Relaxed structures: Sr0.5Pb0.5Hf0.75Sn0.25O3/SrHfO3 on SrHfO3(001)

Each layer is strained to the substrate's lattice, and an alloy is one ordered cell. In a superlattice, the layers' middles were held while the interfaces relaxed.

Bulk Sr0.5Pb0.5Hf0.75Sn0.25O3, strained in its (001) plane, started from a⁻a⁻c⁻ tilts (Sr0.5Pb0.5Hf0.75Sn0.25O3), relaxed in r2SCAN:
{"group": "P-1", "cell": {"a": 5.78, "b": 5.78, "c": 8.177, "alpha": 90.01, "beta": 90.03, "gamma": 90.0}, "sites": [["Hf", "1a", 0, 0, 0], ["Hf", "1b", 0, 0, 0.5], ["Hf", "1e", 0.5, 0.5, 0], ["O", "2i", 0.0115, 0.0649, 0.7497], ["O", "2i", 0.213, 0.7126, 0.9706], ["O", "2i", 0.2215, 0.7192, 0.5308], ["O", "2i", 0.2731, 0.2289, 0.4607], ["O", "2i", 0.2804, 0.22, 0.0379], ["O", "2i", 0.4934, 0.5649, 0.251], ["Pb", "2i", 0.4868, 0.9923, 0.7488], ["Sn", "1h", 0.5, 0.5, 0.5], ["Sr", "2i", 0.0216, 0.4967, 0.2512]]}

A superlattice of the two layers (21 Hf, 72 O, 6 Pb, 3 Sn and 18 Sr atoms), relaxed in r2SCAN:
120
Lattice="5.78 0 0 0 5.78 0 0.0041 0.0133 49.0261" pbc="T T T"
O 4.101 1.212 0.243
O 4.52 4.139 0.26
Pb 5.73 2.999 2.047
O 0.369 5.697 2.044
O 2.535 2.964 2.055
Sr 2.909 5.669 2.064
O 4.154 1.278 3.849
O 4.449 4.21 3.774
Hf 0 0.036 4.092
Sn 2.889 2.893 4.091
O 1.346 1.556 4.39
O 1.601 4.48 4.37
Sr 2.872 0.129 6.125
O 3.271 2.859 6.126
Pb 0.043 3.027 6.12
O 5.404 5.679 6.131
O 1.274 1.625 7.867
O 1.663 4.553 7.936
Hf 0.001 0.005 8.177
Hf 2.891 2.895 8.177
O 4.12 1.236 8.418
O 4.509 4.165 8.487
O 0.377 0.073 10.223
Pb 5.737 2.818 10.232
O 2.516 2.935 10.23
Sr 2.911 5.661 10.231
O 4.46 4.208 11.945
O 4.159 1.287 12.014
Hf 0.002 0.007 12.265
Sn 2.892 2.897 12.265
O 1.626 4.508 12.517
O 1.325 1.586 12.586
Sr 2.874 0.134 14.3
O 3.268 2.86 14.301
Pb 0.048 2.976 14.299
O 5.408 5.722 14.308
O 1.268 1.637 16.047
O 1.668 4.565 16.115
Hf 2.894 2.903 16.356
Hf 0.001 5.779 16.351
O 4.126 1.246 16.596
O 4.507 4.175 16.662
O 0.38 0.124 18.399
Pb 5.747 2.742 18.408
O 2.512 2.933 18.404
Sr 2.912 5.668 18.406
O 4.433 4.242 20.144
O 4.188 1.317 20.157
Sn 2.896 2.901 20.439
Hf 0.003 5.752 20.437
O 1.631 4.515 20.679
O 1.336 1.583 20.752
Sr 2.876 0.122 22.464
O 5.417 0.104 22.485
Pb 0.053 2.781 22.48
O 3.247 2.827 22.474
O 1.265 1.653 24.271
O 1.684 4.581 24.287
Hf 2.905 2.908 24.534
Hf 0.007 5.754 24.537
O 4.167 1.287 24.829
O 4.513 4.183 24.857
O 0.4 0.112 26.573
Sr 5.756 2.736 26.572
O 2.498 2.976 26.569
Sr 2.922 5.655 26.568
O 4.153 1.269 28.322
O 4.529 4.157 28.314
Hf 0.003 0.01 28.614
Hf 2.896 2.903 28.612
O 1.263 1.644 28.91
O 1.638 4.535 28.906
Sr 2.864 0.161 30.652
O 3.295 2.819 30.653
Sr 0.035 3.049 30.652
O 5.383 5.705 30.654
O 1.263 1.645 32.397
O 1.635 4.535 32.397
Hf 0.004 0.013 32.694
Hf 2.894 2.903 32.694
O 4.153 1.271 32.992
O 4.525 4.161 32.992
O 0.405 0.099 34.736
Sr 5.753 2.756 34.736
O 2.493 2.989 34.736
Sr 2.925 5.646 34.736
O 4.153 1.271 36.479
O 4.525 4.161 36.479
Hf 0.004 0.013 36.777
Hf 2.894 2.903 36.777
O 1.263 1.645 37.075
O 1.635 4.535 37.075
Sr 2.863 0.16 38.819
O 3.295 2.818 38.819
Sr 0.035 3.05 38.819
O 5.383 5.708 38.819
O 1.262 1.646 40.561
O 1.636 4.536 40.564
Hf 0.004 0.014 40.859
Hf 2.894 2.903 40.86
O 4.152 1.271 41.157
O 4.526 4.161 41.158
O 0.404 0.102 42.901
Sr 5.754 2.758 42.902
O 2.494 2.987 42.901
Sr 2.924 5.645 42.902
O 4.526 4.162 44.645
O 4.15 1.271 44.65
Hf 0.005 0.016 44.941
Hf 2.893 2.903 44.943
O 1.259 1.65 45.241
O 1.636 4.538 45.232
Sr 2.867 0.152 46.986
O 3.29 2.831 46.986
Sr 0.033 3.07 46.982
O 5.389 5.694 46.982
O 1.274 1.624 48.698
O 1.623 4.52 48.728
Hf 5.782 0.05 49.018
Hf 2.884 2.898 49.021
